Relaxed structures: Fm-3m K2O(111) on I41/amd BaCu2O2(112)

6 cells of K2O(111) on 2 of BaCu2O2(112), with [1-21] along [1-10]; the film is strained by +3.8% and −4.3% in the plane and +0.6% along its normal. The learned potential PET-MAD placed the film on the substrate, for up to three pairs of terminations. DFT then relaxed up to 6 Å on each side of the interface, with the rest of the substrate held and the rest of the film rigid, and the same atoms of each slab alone.

The interface (24 Ba, 48 Cu, 60 K and 78 O atoms), relaxed in r2SCAN+rVV10:
210
Lattice="0 8.0507 0 -12.859 0 0 0 0 51.2" pbc="T T F"
Cu -12.259 4.772 6.698
Cu -5.829 4.772 6.698
O -10.762 3.774 6.757
O -4.332 3.774 6.757
O -7.101 6.007 6.839
O -0.671 6.007 6.839
Ba -9.268 5.542 7.856
Ba -2.839 5.542 7.856
Ba -12.608 7.869 8.124
Ba -6.178 7.869 8.124
Cu -11.028 2.728 8.174
Cu -4.598 2.728 8.174
Cu -6.799 3.548 8.427
Cu -0.37 3.548 8.427
O -11.23 1.827 9.743
O -4.8 1.827 9.743
O -8.139 7.975 9.734
O -1.71 7.975 9.734
Cu -9.718 0.823 9.759
Cu -3.288 0.823 9.759
O -8.017 3.99 9.768
O -1.588 3.99 9.768
O -11.408 6.064 9.812
O -4.978 6.064 9.812
Cu -6.639 5.235 10.144
Cu -0.209 5.235 10.144
Cu -8.408 6.958 11.241
Cu -1.978 6.958 11.241
Ba -6.896 1.958 11.29
Ba -0.466 1.958 11.29
Ba -10.114 4.033 11.258
Ba -3.685 4.033 11.258
Cu -11.606 7.082 11.299
Cu -5.176 7.082 11.299
O -11.954 0 12.801
O -5.525 0 12.801
O -8.74 6.038 12.801
O -2.31 6.038 12.801
Cu -10.428 1.006 12.866
Cu -3.998 1.006 12.866
O -8.901 2.013 12.931
O -2.472 2.013 12.931
O -12.116 4.025 12.931
O -5.687 4.025 12.931
Cu -7.213 5.032 12.866
Cu -0.784 5.032 12.866
Ba -7.561 0 14.435
Ba -1.131 0 14.435
Cu -12.383 3.019 14.435
Cu -9.168 3.019 14.435
Cu -5.953 3.019 14.435
Cu -2.738 3.019 14.435
Ba -10.775 6.038 14.435
Ba -4.346 6.038 14.435
O -12.649 2.013 15.94
O -6.22 2.013 15.94
O -9.434 4.025 15.94
O -3.005 4.025 15.94
Cu -11.123 1.006 16.004
Cu -4.693 1.006 16.004
Cu -7.908 5.032 16.004
Cu -1.478 5.032 16.004
O -9.596 0 16.069
O -3.166 0 16.069
O -12.811 6.038 16.069
O -6.381 6.038 16.069
Ba -8.255 2.013 17.574
Ba -1.826 2.013 17.574
Ba -11.47 4.025 17.574
Ba -5.04 4.025 17.574
Cu -9.862 7.044 17.574
Cu -6.648 7.044 17.574
Cu -3.433 7.044 17.574
Cu -0.218 7.044 17.574
O -6.914 0 19.078
O -0.485 0 19.078
Cu -11.817 1.006 19.143
Cu -5.388 1.006 19.143
Cu -8.602 5.032 19.143
Cu -2.173 5.032 19.143
O -10.129 6.038 19.078
O -3.699 6.038 19.078
O -10.29 2.013 19.208
O -3.861 2.013 19.208
O -7.076 4.025 19.208
O -0.646 4.025 19.208
Cu -7.408 3.046 20.704
Cu -0.999 3.067 20.716
Ba -12.152 5.998 20.717
Ba -5.702 5.978 20.719
Ba -8.919 8.021 20.724
Ba -2.486 8.037 20.724
Cu -10.612 2.942 20.759
Cu -4.162 2.929 20.773
Cu -6.012 1.148 21.936
Cu -12.462 1.192 21.95
O -11.034 0.001 22.222
O -7.631 2.027 22.19
O -1.23 2.061 22.209
O -4.587 8.023 22.231
O -10.875 3.947 22.271
O -4.409 3.896 22.317
Cu -9.301 4.847 22.274
Cu -2.878 4.874 22.319
O -7.771 5.819 22.309
O -1.396 5.923 22.343
Cu -12.138 7.518 23.637
Cu -5.698 7.461 23.638
Cu -7.982 6.792 23.835
Ba -6.399 3.845 23.874
Ba -12.844 3.948 23.873
Cu -1.546 6.874 23.894
Ba -9.746 1.631 23.998
Ba -3.352 1.596 24.02
Cu -0.311 0.891 25.239
O -11.868 2.112 25.153
O -8.36 7.875 25.2
Cu -6.783 0.723 25.283
O -5.483 1.966 25.264
O -1.827 7.945 25.299
K -4.637 7.228 27.49
K -8.979 6.906 27.58
K -11.237 2.668 27.714
K -0.59 6.897 27.66
K -6.713 2.704 27.792
K -2.641 2.71 27.819
O -8.979 3.985 28.721
O -0.503 4.04 28.749
O -6.817 0.038 28.812
O -11.184 8.046 28.835
O -2.622 0.074 28.931
O -4.694 3.95 28.919
K -11.156 5.403 29.506
K -6.811 5.433 29.539
K -9.006 1.367 29.62
K -2.651 5.441 29.631
K -0.445 1.37 29.701
K -4.732 1.373 29.824
K -9.004 3.989 31.439
K -4.735 3.992 31.549
K -0.442 4.003 31.456
K -11.147 7.963 31.494
K -6.891 7.959 31.506
K -2.572 7.976 31.559
O -9.009 1.272 32.437
O -11.153 5.295 32.425
O -6.879 5.309 32.441
O -4.737 1.252 32.506
O -0.434 1.276 32.459
O -2.577 5.3 32.462
K -11.156 2.605 33.35
K -6.87 2.605 33.35
K -2.584 2.605 33.35
K -9.013 6.63 33.35
K -4.727 6.63 33.35
K -0.44 6.63 33.35
K -9.013 1.238 35.179
K -4.727 1.238 35.179
K -0.441 1.238 35.179
K -11.156 5.263 35.179
K -6.87 5.263 35.179
K -2.584 5.263 35.179
O -11.157 2.593 36.102
O -6.87 2.593 36.102
O -2.584 2.593 36.102
O -9.013 6.618 36.102
O -4.727 6.618 36.102
O -0.441 6.618 36.102
K -9.013 3.947 37.026
K -4.727 3.947 37.026
K -0.44 3.947 37.026
K -11.156 7.972 37.026
K -6.87 7.972 37.026
K -2.584 7.972 37.026
K -11.156 2.58 38.855
K -6.87 2.58 38.855
K -2.584 2.58 38.855
K -9.013 6.605 38.855
K -4.727 6.605 38.855
K -0.441 6.605 38.855
O -9.017 3.905 39.764
O -4.73 3.905 39.764
O -0.444 3.905 39.764
O -11.16 7.93 39.764
O -6.873 7.93 39.764
O -2.587 7.93 39.764
K -9.013 1.207 40.683
K -4.726 1.207 40.683
K -0.44 1.207 40.683
K -11.156 5.232 40.683
K -6.87 5.232 40.683
K -2.583 5.232 40.683
K -9.008 3.79 42.501
K -4.721 3.79 42.501
K -0.435 3.79 42.501
K -11.151 7.815 42.501
K -6.864 7.815 42.501
K -2.578 7.815 42.501
O -9.011 1.133 43.42
O -4.725 1.133 43.42
O -0.438 1.133 43.42
O -11.154 5.159 43.42
O -6.868 5.159 43.42
O -2.582 5.159 43.42
K -11.15 2.381 44.482
K -6.864 2.381 44.482
K -2.578 2.381 44.482
K -9.007 6.407 44.482
K -4.721 6.407 44.482
K -0.434 6.407 44.482

The strained slab of Fm-3m K2O(111) alone (60 K and 30 O atoms), relaxed in r2SCAN+rVV10:
90
Lattice="0 8.0507 0 -12.859 0 0 0 0 30.24" pbc="T T F"
K -11.153 2.793 6.789
K -6.867 2.795 6.788
K -2.581 2.794 6.788
K -9.01 6.811 6.787
K -4.723 6.812 6.787
K -0.437 6.808 6.789
O -11.153 0.012 7.8
O -6.866 0.012 7.801
O -2.58 0.012 7.8
O -9.009 4.041 7.799
O -4.723 4.041 7.799
O -0.437 4.041 7.799
K -9.009 1.372 8.704
K -4.724 1.372 8.703
K -0.438 1.372 8.701
K -11.153 5.403 8.709
K -6.866 5.403 8.708
K -2.582 5.403 8.709
K -9.011 3.96 10.528
K -4.725 3.959 10.528
K -0.438 3.958 10.529
K -11.155 7.987 10.53
K -6.868 7.986 10.531
K -2.582 7.987 10.53
O -9.01 1.269 11.449
O -4.724 1.269 11.449
O -0.438 1.269 11.449
O -11.154 5.294 11.449
O -6.868 5.294 11.45
O -2.582 5.294 11.45
K -11.154 2.594 12.371
K -6.868 2.594 12.371
K -2.582 2.594 12.371
K -9.011 6.62 12.371
K -4.725 6.62 12.371
K -0.438 6.62 12.371
K -9.011 1.227 14.2
K -4.725 1.227 14.2
K -0.439 1.227 14.2
K -11.154 5.253 14.2
K -6.868 5.253 14.2
K -2.582 5.253 14.2
O -11.155 2.582 15.123
O -6.868 2.582 15.123
O -2.582 2.582 15.123
O -9.011 6.607 15.123
O -4.725 6.607 15.123
O -0.439 6.607 15.123
K -9.011 3.936 16.047
K -4.725 3.936 16.047
K -0.438 3.936 16.047
K -11.154 7.961 16.047
K -6.868 7.961 16.047
K -2.582 7.961 16.047
K -11.154 2.569 17.876
K -6.868 2.569 17.876
K -2.582 2.569 17.876
K -9.011 6.594 17.876
K -4.725 6.594 17.876
K -0.439 6.594 17.876
O -9.014 3.894 18.785
O -4.728 3.894 18.785
O -0.442 3.894 18.785
O -11.158 7.92 18.785
O -6.871 7.92 18.785
O -2.585 7.92 18.785
K -9.011 1.196 19.704
K -4.724 1.196 19.704
K -0.438 1.196 19.704
K -11.154 5.221 19.704
K -6.867 5.221 19.704
K -2.581 5.221 19.704
K -9.005 3.779 21.521
K -4.719 3.779 21.521
K -0.433 3.779 21.521
K -11.149 7.804 21.521
K -6.862 7.804 21.521
K -2.576 7.804 21.521
O -9.009 1.123 22.441
O -4.723 1.123 22.441
O -0.436 1.123 22.441
O -11.152 5.148 22.441
O -6.866 5.148 22.441
O -2.579 5.148 22.441
K -11.148 2.37 23.503
K -6.862 2.37 23.503
K -2.575 2.37 23.503
K -9.005 6.396 23.503
K -4.719 6.396 23.503
K -0.432 6.396 23.503
